Relaxed surfaces of Ca3Mg4Si4 (Immm)

Miller indices refer to the conventional cell with roughly a = 14.8 Å, b = 7.2 Å, c = 4.5 Å. A slab's termination, or an adsorbate's site, needn't be the most stable one. Unless it was free, the lattice is the bulk crystal's, which may come from another functional.

A (100) slab with OH added as an adsorbate (Ca6HMg8OSi8), relaxed in RPBE with the first 14 atoms held:
24
Lattice="4.5385 7.3482 0 -4.5385 7.3482 0 0 0 21.6818" pbc="T T F"
Mg 0 1.551 6.422
Mg 0 5.797 6.422
Mg 0 8.899 6.422
Mg 0 13.145 6.422
Si -2.269 7.348 6.843
Si 2.269 7.348 6.843
Si 0 3.674 8.018
Si 0 11.022 8.018
Mg -2.269 5.16 8.621
Mg 2.269 5.16 8.621
Mg -2.269 9.536 8.621
Mg 2.269 9.536 8.621
Ca 0 0 9.468
Ca 0 7.348 9.468
Ca -0.001 3.674 11.093
Si -2.269 6.071 11.133
Si -2.269 8.623 11.134
Ca 0.003 11.024 11.094
Si 2.27 6.112 11.391
Si 2.27 8.586 11.39
Ca -4.115 7.349 13.073
Ca -0.421 7.349 13.072
O -2.268 7.347 14.488
H -2.267 7.273 15.454

A (100) slab with OH added as an adsorbate (Ca6HMg8OSi8), relaxed in RPBE with the first 8 atoms held:
24
Lattice="4.5385 7.3482 0 -4.5385 7.3482 0 0 0 21.6818" pbc="T T F"
Ca 0 0 6.426
Ca 0 7.348 6.426
Si -2.269 6.056 7.902
Si 2.269 6.056 7.902
Si -2.269 8.64 7.902
Si 2.269 8.64 7.902
Ca 0 3.674 8.096
Ca 0 11.022 8.096
Ca 0 0.114 9.794
Ca 0 7.235 9.794
Mg -2.302 5.16 10.644
Mg 2.303 5.16 10.644
Mg -2.236 9.537 10.644
Mg 2.236 9.537 10.644
Si 0 3.674 10.919
Si 0 11.022 11.265
Si -2.269 7.348 12.385
Si 2.27 7.348 12.385
Mg 0 8.757 12.81
Mg 0 13.288 12.811
Mg 0.002 2.008 13.037
Mg 0.001 5.341 13.037
O 0.003 3.674 14.227
H -0.01 3.674 15.196

A (100) slab with OH added as an adsorbate (Ca6HMg8OSi8), relaxed in RPBE with the first 14 atoms held:
24
Lattice="4.5385 7.3482 0 -4.5385 7.3482 0 0 0 21.6818" pbc="T T F"
Mg 0 1.551 6.422
Mg 0 5.797 6.422
Mg 0 8.899 6.422
Mg 0 13.145 6.422
Si -2.269 7.348 6.843
Si 2.269 7.348 6.843
Si 0 3.674 8.018
Si 0 11.022 8.018
Mg -2.269 5.16 8.621
Mg 2.269 5.16 8.621
Mg -2.269 9.536 8.621
Mg 2.269 9.536 8.621
Ca 0 0 9.468
Ca 0 7.348 9.468
Ca 0 3.685 11.101
Ca 0.001 11.013 11.101
Si -2.25 6.093 11.246
Si -2.25 8.605 11.245
Si 2.251 6.094 11.261
Si 2.251 8.603 11.26
Ca -0.014 7.349 12.849
Ca -4.515 7.35 13.127
O -4.379 7.37 15.16
H -4.367 7.382 16.122
